Relaxed structures from a DFT study of an ordered monolayer of the thiol C4H10S (R-SH → RS* + H*, R = butyl, H* on a surface anion) on bare rutile SnO2(110)

They can include metastable forms, forms that only their symmetry keeps from distorting, and reference structures, such as a clean host or a free molecule. Many lattices were held, and may come from another functional. Learned potentials proposed many of the starting structures, and made any amorphous part.

A slab (8 C, 20 H, 32 O, 2 S and 16 Sn atoms), relaxed in rev-vdW-DF2 with the first 24 atoms held:
78
Lattice="5.2423 3.6658 0 -3.8451 5.4987 0 0 0 36" pbc="T T F"
O 0.697 4.582 1
O 3.318 6.415 1
Sn -0.614 3.666 2.164
Sn 2.007 5.498 2.164
O 0.594 1.937 2.285
O 3.216 3.77 2.285
O -1.823 5.394 2.286
O 0.799 7.226 2.286
Sn 2.619 1.833 2.57
Sn 5.24 3.666 2.57
O 0.697 4.582 3.616
O 3.318 6.415 3.616
O 2.619 1.833 4.556
O 5.24 3.666 4.556
Sn 0.696 4.582 5.634
Sn 3.317 6.415 5.634
O 0.139 2.589 5.745
O 2.76 4.421 5.745
O -1.367 4.743 5.744
O 1.254 6.576 5.744
Sn 1.308 0.917 5.898
Sn 3.93 2.749 5.898
O 2.619 1.833 7.166
O 5.24 3.666 7.166
O 0.695 4.584 7.811
O 3.317 6.415 7.811
Sn -0.615 3.667 9.145
Sn 2.006 5.499 9.145
Sn 2.618 1.833 9.218
O 0.564 1.982 9.223
Sn 5.238 3.667 9.218
O 3.184 3.814 9.223
O -1.795 5.352 9.223
O 0.828 7.185 9.225
O 0.697 4.58 10.52
O 3.314 6.419 10.52
O 5.231 3.673 11.286
O -1.226 7.325 11.286
Sn 1.305 0.914 12.55
O 0.144 2.568 12.595
Sn 3.924 2.75 12.55
O 2.776 4.411 12.581
Sn 0.688 4.593 12.617
O -1.373 4.764 12.578
Sn 3.323 6.406 12.617
O 1.234 6.59 12.593
O 2.604 1.841 13.971
O 1.396 9.148 13.97
H 2.156 2.472 14.592
H 1.835 8.512 14.592
S -2.091 3.069 15.121
S 0.938 4.319 15.121
H -0.297 1.544 15.586
H 0.092 6.515 15.602
C -1.205 1.826 16.133
C 0.072 5.564 16.149
H 3.382 4.608 16.207
H -0.975 5.234 16.24
H -0.02 3.09 17.407
H 1.655 6.308 17.399
C -0.832 2.354 17.514
C 0.72 5.739 17.518
H 0.432 0.645 17.924
H -1.68 2.88 17.988
H 0.997 4.764 17.961
H -0.556 7.419 18.003
C -0.369 1.217 18.43
C -0.209 6.483 18.482
H 4.038 4.174 18.583
H -1.115 5.874 18.658
H 0.981 2.421 19.649
H 1.363 7.431 19.66
C 0.131 1.73 19.78
C 0.471 6.8 19.813
H -0.664 2.278 20.312
H 0.8 5.876 20.317
H 0.465 0.908 20.433
H -0.204 7.334 20.5

A slab (8 C, 20 H, 32 O, 2 S and 16 Sn atoms), relaxed in rev-vdW-DF2 with the first 24 atoms held:
78
Lattice="-6.4663 3.6658 0 -5.2423 -3.6658 0 0 0 36" pbc="T T F"
O -7.167 -0.917 1
O -4.546 0.916 1
Sn -5.856 0 2.164
Sn -3.235 1.833 2.164
O -4.648 -1.729 2.285
O -9.686 -0.105 2.286
O -2.027 0.104 2.285
O -7.065 1.728 2.286
Sn -2.623 -1.833 2.57
Sn -0.002 0 2.57
O -7.167 -0.917 3.616
O -4.546 0.916 3.616
O -2.624 -1.833 4.556
O -0.003 0 4.556
Sn -7.167 -0.917 5.634
Sn -4.546 0.916 5.634
O -5.103 -1.077 5.745
O -9.231 -0.756 5.744
O -2.482 0.756 5.745
O -6.61 1.077 5.744
Sn -3.934 -2.749 5.898
Sn -1.313 -0.916 5.898
O -2.623 -1.833 7.166
O -0.002 0 7.166
O -7.162 -0.925 7.828
O -4.541 0.908 7.83
O -4.672 -1.689 9.247
O -9.651 -0.152 9.22
Sn -5.857 -0.007 9.164
O -2.055 0.141 9.248
O -7.032 1.68 9.219
Sn -9.085 1.825 9.207
Sn -3.228 1.83 9.164
Sn -6.464 3.66 9.212
O -4.555 0.932 10.541
O -7.168 -0.912 10.564
O -9.06 1.786 11.279
O -6.443 3.632 11.276
Sn -10.381 0.901 12.537
Sn -7.774 2.726 12.531
O -5.067 -1.101 12.6
O -2.469 0.719 12.585
Sn -4.541 0.916 12.624
Sn -7.136 -0.954 12.695
O -9.221 -0.751 12.688
O -6.61 1.074 12.683
O -5.294 -3.61 13.888
O -9.065 1.8 13.993
H -3.038 -1.232 14.61
H -6.158 3.199 14.635
S -4.314 0.68 15.186
S -7.225 -0.765 15.267
H -5.199 -2.003 15.592
H -6.333 1.847 15.637
H -10.085 -0.723 15.7
H -1.403 0.652 15.916
C -5.299 1.982 16.005
C -6.179 -2.029 16.084
C -5.337 1.926 17.546
C -5.998 -1.786 17.583
H -5.565 -0.785 17.749
H -7.362 2.681 17.674
H -7.238 0.928 17.8
H -5.232 -2.506 17.936
H -10.068 -0.845 17.946
H -4.758 1.064 17.917
H -8.005 -1.206 18.059
C -6.756 1.869 18.117
H -2.478 0.725 18.165
C -7.274 -1.956 18.4
C -6.754 1.992 19.639
C -7.068 -1.826 19.908
H -6.321 2.956 19.955
H -6.143 1.2 20.1
H -7.769 1.922 20.06
H -6.628 -0.851 20.168
H -6.392 -2.605 20.291
H -8.021 -1.915 20.453

A slab (8 C, 20 H, 32 O, 2 S and 16 Sn atoms), relaxed in rev-vdW-DF2 with the first 24 atoms held:
78
Lattice="-6.4663 3.6658 0 -5.2423 -3.6658 0 0 0 36" pbc="T T F"
O -7.167 -0.917 1
O -4.546 0.916 1
Sn -5.856 0 2.164
Sn -3.235 1.833 2.164
O -4.648 -1.729 2.285
O -9.686 -0.105 2.286
O -2.027 0.104 2.285
O -7.065 1.728 2.286
Sn -2.623 -1.833 2.57
Sn -0.002 0 2.57
O -7.167 -0.917 3.616
O -4.546 0.916 3.616
O -2.624 -1.833 4.556
O -0.003 0 4.556
Sn -7.167 -0.917 5.634
Sn -4.546 0.916 5.634
O -5.103 -1.077 5.745
O -9.231 -0.756 5.744
O -2.482 0.756 5.745
O -6.61 1.077 5.744
Sn -3.934 -2.749 5.898
Sn -1.313 -0.916 5.898
O -2.623 -1.833 7.166
O -0.002 0 7.166
O -7.173 -0.908 7.769
O -4.562 0.941 7.766
Sn -8.467 -1.812 9.079
Sn -5.878 -0.003 9.075
Sn -5.252 -3.654 9.242
O -4.683 -1.669 9.177
O -9.652 -0.139 9.222
O -2.07 0.16 9.175
O -7.043 1.685 9.221
Sn -2.631 -1.819 9.275
O -4.541 0.906 10.366
O -7.155 -0.926 10.51
O -5.297 -3.594 11.279
O -2.643 -1.792 11.366
Sn -4.575 0.959 12.342
O -9.274 -0.767 12.545
O -6.578 1.112 12.608
Sn -3.986 -2.736 12.679
O -5.073 -0.977 12.691
Sn -7.174 -0.911 12.655
Sn -1.298 -0.862 12.69
O -2.582 0.759 12.696
O -5.279 -3.598 13.956
O -9.07 1.797 14.047
H -8.574 1.081 14.566
S -7.314 -0.61 15.125
H -4.269 2.01 15.235
H -2.94 0.797 15.25
C -3.274 1.766 15.654
H -6.891 2.191 15.985
H -4.911 -2.75 16.064
H -1.802 -0.449 16.418
C -7.368 2.729 16.817
H -5.195 0.583 17.061
C -3.358 1.727 17.177
S -5 -3.259 17.32
H -9.005 -0.979 17.538
H -3.787 -0.385 17.466
H -7.586 -2.048 17.605
H -8.662 1.25 17.627
C -4.267 0.591 17.661
C -7.739 1.77 17.947
H -6.976 0.982 18.045
C -4.61 0.724 19.145
H -2.187 -0.395 19.207
H -5.158 1.66 19.335
C -7.981 2.407 19.315
H -5.23 -0.117 19.493
H -7.032 2.813 19.71
H -3.703 0.753 19.769
H -9.551 1.043 19.961
C -8.57 1.408 20.309
H -7.912 0.53 20.426
H -8.71 1.858 21.303

A slab (8 C, 20 H, 48 O, 2 S and 24 Sn atoms), relaxed in rev-vdW-DF2 with the first 36 atoms held:
102
Lattice="7.8635 5.4987 0 -3.8451 5.4987 0 0 0 36" pbc="T T F"
O 0.697 4.582 1
O 3.318 6.415 1
O 5.939 8.248 1
Sn -0.614 3.666 2.164
Sn 2.007 5.498 2.164
Sn 4.628 7.331 2.164
O 0.594 1.937 2.285
O 3.216 3.77 2.285
O -1.823 5.394 2.286
O 5.837 5.603 2.285
O 0.799 7.226 2.286
O 3.42 9.059 2.286
Sn 2.619 1.833 2.57
Sn 5.24 3.666 2.57
Sn 7.861 5.499 2.57
O 0.697 4.582 3.616
O 3.318 6.415 3.616
O 5.939 8.248 3.616
O 2.619 1.833 4.556
O 5.24 3.666 4.556
O 7.861 5.499 4.556
Sn 0.696 4.582 5.634
Sn 3.317 6.415 5.634
Sn 5.939 8.248 5.634
O 0.139 2.589 5.745
O 2.76 4.421 5.745
O -1.367 4.743 5.744
O 5.381 6.254 5.745
O 1.254 6.576 5.744
O 3.875 8.409 5.744
Sn 1.308 0.917 5.898
Sn 3.929 2.749 5.898
Sn 6.551 4.582 5.898
O 2.619 1.833 7.166
O 5.24 3.666 7.166
O 7.861 5.499 7.166
O 0.682 4.604 7.744
O 3.337 6.459 7.785
O 5.889 8.244 7.786
Sn -0.644 3.659 9.048
O 0.548 1.991 9.123
O 3.181 3.83 9.127
Sn 2.024 5.523 9.052
Sn 2.606 1.848 9.236
O -1.798 5.353 9.195
O 5.802 5.655 9.211
O 0.827 7.189 9.204
Sn 4.621 7.342 9.191
Sn -0.006 0.02 9.26
Sn 5.224 3.676 9.261
O 3.44 9.032 9.267
O 0.717 4.546 10.333
O -1.887 2.748 10.506
O 3.311 6.379 10.501
O -0.009 0.115 11.332
O 2.543 1.918 11.261
O 5.141 3.719 11.333
Sn 0.688 4.604 12.318
O -1.325 4.802 12.48
O 1.199 6.563 12.457
O 3.843 8.437 12.466
Sn -1.948 2.809 12.637
O 2.691 4.43 12.615
Sn 6.533 4.618 12.566
Sn 3.285 6.433 12.635
Sn 1.339 0.989 12.698
O 0.133 2.671 12.696
Sn 3.853 2.731 12.675
O 5.361 6.286 12.697
O 7.843 5.491 13.989
O -1.208 7.319 13.987
O 1.417 9.162 13.98
H 4.498 10.279 14.53
H 1.89 8.505 14.575
H 0.151 3.845 14.891
S -2.187 3.177 15.11
S 2.693 6.502 15.067
H 4.993 5.836 15.438
C -0.637 4.033 15.641
H -0.832 5.116 15.681
H 3.467 3.823 15.935
C 4.102 5.888 16.079
H 1.275 2.079 16.175
H -0.345 1.403 16.38
C 3.802 4.533 16.713
H 2.03 9.412 16.718
H 4.297 6.658 16.843
C 0.407 2.055 16.861
C -0.161 3.47 16.979
H 0.595 7.375 17.25
C 5.032 3.967 17.432
H 0.615 4.154 17.373
H 2.964 4.633 17.427
H -0.994 3.492 17.708
C 0.93 8.081 18.028
H -2.593 5.953 18.083
C 0.818 1.46 18.206
H 5.353 4.666 18.226
H 1.841 7.667 18.49
H 1.571 2.088 18.71
H 0.15 8.121 18.805
H -0.047 1.369 18.884

A slab (8 C, 20 H, 48 O, 2 S and 24 Sn atoms), relaxed in rev-vdW-DF2 with the first 36 atoms held:
102
Lattice="-9.0874 1.8329 0 1.2239 -7.3316 0 0 0 36" pbc="T T F"
O -0.701 -4.583 1
O -7.167 -0.917 1
O -4.546 0.916 1
Sn -2.011 -5.499 2.164
Sn 0.61 -3.666 2.164
Sn -5.856 0 2.164
O -5.841 -5.604 2.286
O -3.22 -3.771 2.286
O -7.269 -3.562 2.285
O -0.599 -1.938 2.286
O -4.648 -1.729 2.285
O -2.027 0.104 2.285
Sn -5.245 -3.666 2.57
Sn -2.623 -1.833 2.57
Sn -0.002 0 2.57
O -0.701 -4.583 3.616
O -7.167 -0.917 3.616
O -4.546 0.916 3.616
O -5.245 -3.666 4.556
O -2.624 -1.833 4.556
O -0.003 0 4.556
Sn -0.701 -4.582 5.634
Sn -7.167 -0.917 5.634
Sn -4.546 0.916 5.634
O -1.258 -6.576 5.745
O -2.765 -4.422 5.744
O -7.725 -2.91 5.745
O -0.144 -2.589 5.744
O -5.103 -1.077 5.745
O -6.61 1.077 5.744
Sn -6.555 -4.582 5.898
Sn -3.934 -2.749 5.898
Sn -1.313 -0.916 5.898
O -5.245 -3.666 7.166
O -2.623 -1.833 7.166
O -0.002 0 7.166
O -0.714 -4.564 7.745
O -7.147 -0.874 7.787
O -4.595 0.916 7.787
Sn -8.461 -1.808 9.047
Sn -2.043 -5.506 9.054
O -2.065 0.163 9.13
O -3.197 -3.809 9.204
O -7.304 -3.509 9.179
O -0.569 -1.974 9.194
Sn -2.634 -1.816 9.238
O -4.692 -1.675 9.162
Sn -5.862 0.009 9.2
Sn 1.206 -7.322 9.253
O -5.82 -5.634 9.263
Sn -5.25 -3.649 9.263
O -0.679 -4.606 10.333
O -3.284 -6.417 10.508
O -7.187 -0.954 10.507
O 1.142 -7.295 11.322
O -5.286 -3.554 11.337
O -2.673 -1.738 11.264
Sn -0.735 -4.55 12.315
O -2.752 -4.361 12.456
O -0.207 -2.613 12.509
O -6.631 1.118 12.486
Sn -6.584 -4.561 12.586
Sn -7.208 -0.885 12.641
O -1.224 -6.478 12.651
Sn -3.329 -6.374 12.657
O -7.806 -2.911 12.696
Sn -3.913 -2.669 12.668
O -5.147 -1.03 12.665
Sn -1.382 -0.911 12.681
O -5.275 -3.659 13.988
O -2.638 -1.806 13.96
O -9.068 1.816 14.002
H -8.573 1.091 14.528
H -4.84 -4.316 14.608
H 0.379 -4.464 14.955
S -3.224 -5.766 15.079
S -7.433 -0.556 15.116
H -4.414 -0.832 15.399
C 0.435 -3.65 15.697
H -0.553 -3.172 15.772
H -2.106 0.108 15.959
C -4.26 0.027 16.066
H -7.271 -4.183 16.242
H -6.178 -2.798 16.365
H -2.712 -2.189 16.638
C -2.888 -0.047 16.724
H -5.072 0.024 16.811
C -6.986 -3.335 16.893
C -8.192 -2.406 17.033
C -2.664 -1.398 17.409
H -1.561 -6.559 17.46
H 0.044 -4.794 17.469
H -0.488 -1.238 17.458
H -7.96 -1.586 17.738
H -5.618 -4.545 18.087
H -3.489 -1.599 18.119
C -1.326 -1.454 18.144
C -6.468 -3.859 18.231
H -1.149 -2.444 18.592
H -7.252 -4.408 18.779
H -6.126 -3.033 18.876
H -1.288 -0.708 18.955

A slab (8 C, 20 H, 48 O, 2 S and 24 Sn atoms), relaxed in rev-vdW-DF2 with the first 36 atoms held:
102
Lattice="7.8635 5.4987 0 -3.8451 5.4987 0 0 0 36" pbc="T T F"
O 0.697 4.582 1
O 3.318 6.415 1
O 5.939 8.248 1
Sn -0.614 3.666 2.164
Sn 2.007 5.498 2.164
Sn 4.628 7.331 2.164
O 0.594 1.937 2.285
O 3.216 3.77 2.285
O -1.823 5.394 2.286
O 5.837 5.603 2.285
O 0.799 7.226 2.286
O 3.42 9.059 2.286
Sn 2.619 1.833 2.57
Sn 5.24 3.666 2.57
Sn 7.861 5.499 2.57
O 0.697 4.582 3.616
O 3.318 6.415 3.616
O 5.939 8.248 3.616
O 2.619 1.833 4.556
O 5.24 3.666 4.556
O 7.861 5.499 4.556
Sn 0.696 4.582 5.634
Sn 3.317 6.415 5.634
Sn 5.939 8.248 5.634
O 0.139 2.589 5.745
O 2.76 4.421 5.745
O -1.367 4.743 5.744
O 5.381 6.254 5.745
O 1.254 6.576 5.744
O 3.875 8.409 5.744
Sn 1.308 0.917 5.898
Sn 3.929 2.749 5.898
Sn 6.551 4.582 5.898
O 2.619 1.833 7.166
O 5.24 3.666 7.166
O 7.861 5.499 7.166
O 0.677 4.606 7.745
O 3.336 6.467 7.786
O 5.885 8.25 7.786
Sn 2.02 5.527 9.044
O 0.544 1.991 9.118
Sn -0.647 3.661 9.054
O 3.18 3.835 9.117
Sn 2.601 1.856 9.234
O -1.796 5.359 9.205
O 5.801 5.655 9.208
O 0.822 7.191 9.212
Sn 4.622 7.344 9.197
Sn -0.006 0.019 9.261
Sn 5.221 3.678 9.262
O 3.436 9.031 9.274
O 0.734 4.537 10.334
O -1.89 2.754 10.506
O 3.304 6.371 10.501
O -0.014 0.12 11.331
O 2.526 1.958 11.26
O 5.12 3.727 11.337
Sn 0.681 4.607 12.316
O -1.334 4.809 12.441
O 3.835 8.456 12.449
O 1.192 6.565 12.455
Sn 6.522 4.627 12.568
O 5.366 6.296 12.63
Sn 3.282 6.448 12.628
Sn 1.331 0.991 12.687
O 0.133 2.677 12.684
Sn 3.841 2.735 12.677
Sn -1.953 2.815 12.651
O 2.671 4.454 12.751
O 5.213 3.698 13.975
O -1.214 7.303 13.984
O 4.004 10.978 13.995
H 4.507 10.278 14.538
H 1.771 8.537 14.612
H -0.569 5.137 15.03
S -2.058 3.182 15.127
H 0.345 3.571 15.097
S 3.097 6.907 15.066
H 3.071 4.503 15.409
C -0.517 4.136 15.492
H 5.444 5.372 15.894
C 3.289 5.37 16.051
H 0.543 1.636 16.267
C 4.676 5.273 16.68
H 2.51 5.415 16.829
H 0.8 8.607 16.764
C -0.391 4.284 17.012
H 0.523 4.876 17.205
H 3.191 9.345 17.184
C 0.764 2.002 17.283
H 1.757 2.482 17.256
C 4.87 3.956 17.438
H -1.236 4.889 17.386
H 4.829 6.128 17.365
H -1.298 2.457 17.74
C -0.317 2.96 17.787
H 0.836 1.118 17.938
C 2.443 9.31 17.993
H 4.135 3.892 18.261
H 2.572 8.355 18.527
H 6.521 4.626 18.699
H -0.142 3.196 18.851

A slab (48 O and 24 Sn atoms), relaxed in rev-vdW-DF2 with the first 36 atoms held:
72
Lattice="-9.0874 1.8329 0 1.2239 -7.3316 0 0 0 36" pbc="T T F"
O -0.701 -4.583 1
O -7.167 -0.917 1
O -4.546 0.916 1
Sn -2.011 -5.499 2.164
Sn 0.61 -3.666 2.164
Sn -5.856 0 2.164
O -5.841 -5.604 2.286
O -3.22 -3.771 2.286
O -7.269 -3.562 2.285
O -0.599 -1.938 2.286
O -4.648 -1.729 2.285
O -2.027 0.104 2.285
Sn -5.245 -3.666 2.57
Sn -2.623 -1.833 2.57
Sn -0.002 0 2.57
O -0.701 -4.583 3.616
O -7.167 -0.917 3.616
O -4.546 0.916 3.616
O -5.245 -3.666 4.556
O -2.624 -1.833 4.556
O -0.003 0 4.556
Sn -0.701 -4.582 5.634
Sn -7.167 -0.917 5.634
Sn -4.546 0.916 5.634
O -1.258 -6.576 5.745
O -2.765 -4.422 5.744
O -7.725 -2.91 5.745
O -0.144 -2.589 5.744
O -5.103 -1.077 5.745
O -6.61 1.077 5.744
Sn -6.555 -4.582 5.898
Sn -3.934 -2.749 5.898
Sn -1.313 -0.916 5.898
O -5.245 -3.666 7.166
O -2.623 -1.833 7.166
O -0.002 0 7.166
O -3.335 -6.399 7.744
O -0.712 -4.567 7.744
O -7.178 -0.899 7.744
Sn -2.017 -5.493 9.026
Sn 0.605 -3.659 9.026
Sn -5.862 0.007 9.029
O -5.808 -5.652 9.205
O -3.187 -3.82 9.204
O -7.312 -3.5 9.154
O -0.565 -1.986 9.205
O -4.69 -1.667 9.153
O -2.07 0.165 9.154
Sn 1.213 -7.321 9.295
Sn -5.253 -3.654 9.296
Sn -2.631 -1.823 9.297
O -0.691 -4.598 10.39
O -7.157 -0.933 10.393
O -4.535 0.901 10.393
O 1.186 -7.281 11.343
O -5.282 -3.615 11.345
O -2.66 -1.784 11.345
Sn -3.33 -6.406 12.398
Sn -0.708 -4.574 12.395
Sn -7.176 -0.906 12.397
O -2.742 -4.457 12.645
O -0.122 -2.623 12.64
O -6.587 1.043 12.639
O -1.308 -6.506 12.762
Sn -6.566 -4.567 12.816
O -7.777 -2.838 12.768
Sn -3.945 -2.735 12.823
O -5.155 -1.006 12.766
Sn -1.323 -0.903 12.818
O -5.231 -3.69 14.014
O -2.609 -1.853 14.015
O -9.069 1.805 14.011

A slab (4 C, 10 H, 32 O, 1 S and 16 Sn atoms), relaxed in rev-vdW-DF2 with the first 24 atoms held:
63
Lattice="-6.4663 3.6658 0 -5.2423 -3.6658 0 0 0 36" pbc="T T F"
O -7.167 -0.917 1
O -4.546 0.916 1
Sn -5.856 0 2.164
Sn -3.235 1.833 2.164
O -4.648 -1.729 2.285
O -9.686 -0.105 2.286
O -2.027 0.104 2.285
O -7.065 1.728 2.286
Sn -2.623 -1.833 2.57
Sn -0.002 0 2.57
O -7.167 -0.917 3.616
O -4.546 0.916 3.616
O -2.624 -1.833 4.556
O -0.003 0 4.556
Sn -7.167 -0.917 5.634
Sn -4.546 0.916 5.634
O -5.103 -1.077 5.745
O -9.231 -0.756 5.744
O -2.482 0.756 5.745
O -6.61 1.077 5.744
Sn -3.934 -2.749 5.898
Sn -1.313 -0.916 5.898
O -2.623 -1.833 7.166
O -0.002 0 7.166
O -7.182 -0.895 7.763
O -4.549 0.924 7.765
Sn -5.846 0.021 9.078
Sn -3.255 1.829 9.081
Sn -2.63 -1.822 9.244
O -4.69 -1.675 9.167
O -9.664 -0.149 9.208
O -2.061 0.163 9.167
O -7.031 1.695 9.206
Sn -5.252 -3.653 9.28
O -7.161 -0.92 10.367
O -4.538 0.902 10.502
O -2.672 -1.766 11.273
O -5.265 -3.629 11.362
Sn -7.198 -0.87 12.353
O -6.645 1.07 12.544
O -9.205 -0.725 12.577
O -2.446 0.849 12.63
Sn -3.921 -2.7 12.68
O -5.207 -1.074 12.708
Sn -1.368 -0.907 12.689
Sn -4.546 0.917 12.657
O -2.672 -1.769 13.948
O -6.448 3.633 14.041
H -5.969 2.929 14.583
H -7.293 -0.107 14.962
S -4.576 1.307 15.112
H -4.91 -1.071 15.299
C -5.303 -0.208 15.853
C -6.824 -0.232 15.964
H -9.432 0.85 16.144
H -7.122 -1.236 16.318
H -7.158 1.839 16.495
H -4.858 -0.247 16.862
C -7.397 0.838 16.896
C -8.906 0.718 17.101
H -9.177 -0.267 17.515
H -9.272 1.491 17.796
H -6.876 0.76 17.869

A slab (4 C, 10 H, 32 O, 1 S and 16 Sn atoms), relaxed in rev-vdW-DF2 with the first 24 atoms held:
63
Lattice="-6.4663 3.6658 0 -5.2423 -3.6658 0 0 0 36" pbc="T T F"
O -7.167 -0.917 1
O -4.546 0.916 1
Sn -5.856 0 2.164
Sn -3.235 1.833 2.164
O -4.648 -1.729 2.285
O -9.686 -0.105 2.286
O -2.027 0.104 2.285
O -7.065 1.728 2.286
Sn -2.623 -1.833 2.57
Sn -0.002 0 2.57
O -7.167 -0.917 3.616
O -4.546 0.916 3.616
O -2.624 -1.833 4.556
O -0.003 0 4.556
Sn -7.167 -0.917 5.634
Sn -4.546 0.916 5.634
O -5.103 -1.077 5.745
O -9.231 -0.756 5.744
O -2.482 0.756 5.745
O -6.61 1.077 5.744
Sn -3.934 -2.749 5.898
Sn -1.313 -0.916 5.898
O -2.623 -1.833 7.166
O -0.002 0 7.166
O -7.176 -0.903 7.763
O -4.564 0.943 7.761
Sn -8.467 -1.809 9.077
Sn -5.88 -0.002 9.078
Sn -5.254 -3.651 9.246
O -4.684 -1.668 9.155
O -9.654 -0.137 9.217
O -2.071 0.161 9.156
O -7.044 1.687 9.217
Sn -2.634 -1.816 9.281
O -4.532 0.898 10.361
O -7.155 -0.932 10.503
O -5.31 -3.574 11.276
O -2.662 -1.769 11.36
Sn -4.577 0.961 12.34
O -9.275 -0.76 12.514
O -6.585 1.115 12.551
Sn -3.993 -2.733 12.691
O -5.083 -0.973 12.698
Sn -7.183 -0.901 12.668
Sn -1.303 -0.856 12.69
O -2.589 0.773 12.73
O -5.274 -3.619 13.956
O -9.068 1.802 14.021
H -8.556 1.094 14.551
H -4.029 1.737 14.985
S -7.318 -0.477 15.13
H -1.968 0.297 15.658
C -8.549 -1.676 15.783
H -4.276 -0.624 15.903
C -2.67 0.743 16.383
H -9.127 -1.117 16.538
C -3.722 -0.29 16.798
H -8.802 1.694 16.87
H -2.061 1.041 17.256
C -3.11 -1.501 17.5
H -4.471 0.185 17.46
H -3.875 -2.262 17.722
H -2.632 -1.213 18.45

A slab (4 C, 10 H, 32 O, 1 S and 16 Sn atoms), relaxed in rev-vdW-DF2 with the first 24 atoms held:
63
Lattice="5.2423 3.6658 0 -3.8451 5.4987 0 0 0 36" pbc="T T F"
O 0.697 4.582 1
O 3.318 6.415 1
Sn -0.614 3.666 2.164
Sn 2.007 5.498 2.164
O 0.594 1.937 2.285
O 3.216 3.77 2.285
O -1.823 5.394 2.286
O 0.799 7.226 2.286
Sn 2.619 1.833 2.57
Sn 5.24 3.666 2.57
O 0.697 4.582 3.616
O 3.318 6.415 3.616
O 2.619 1.833 4.556
O 5.24 3.666 4.556
Sn 0.696 4.582 5.634
Sn 3.317 6.415 5.634
O 0.139 2.589 5.745
O 2.76 4.421 5.745
O -1.367 4.743 5.744
O 1.254 6.576 5.744
Sn 1.308 0.917 5.898
Sn 3.93 2.749 5.898
O 2.619 1.833 7.166
O 5.24 3.666 7.166
O 0.677 4.606 7.76
O 3.304 6.435 7.765
Sn -0.605 3.689 9.081
O 3.164 3.82 9.147
Sn 1.98 5.495 9.077
O 0.564 2.003 9.154
Sn 5.224 3.687 9.241
O -1.795 5.36 9.227
O 0.821 7.188 9.227
Sn 2.61 1.846 9.29
O 3.342 6.372 10.365
O 0.709 4.566 10.494
O 5.161 3.772 11.27
O 2.571 1.91 11.379
Sn 3.304 6.424 12.348
O -1.42 4.722 12.466
O 1.288 6.613 12.527
Sn 1.249 0.914 12.685
O 0.065 2.622 12.73
Sn 3.954 2.813 12.704
O 2.746 4.498 12.717
Sn 0.658 4.622 12.656
O 2.616 1.836 14.02
O -3.808 5.462 13.968
H -0.729 6.642 14.579
H -1.516 3.651 14.991
S 0.491 5.036 15.125
H 0.48 2.081 15.494
C -0.748 3.838 15.765
H 3.374 4.983 15.899
C -0.132 2.545 16.284
H 1.386 8.917 16.48
H -1.275 4.378 16.571
C 4.045 5.214 16.746
H 0.557 2.786 17.115
C 4.65 3.914 17.274
H 3.409 5.682 17.522
H 3.866 3.214 17.605
H 0.074 0.436 18.132
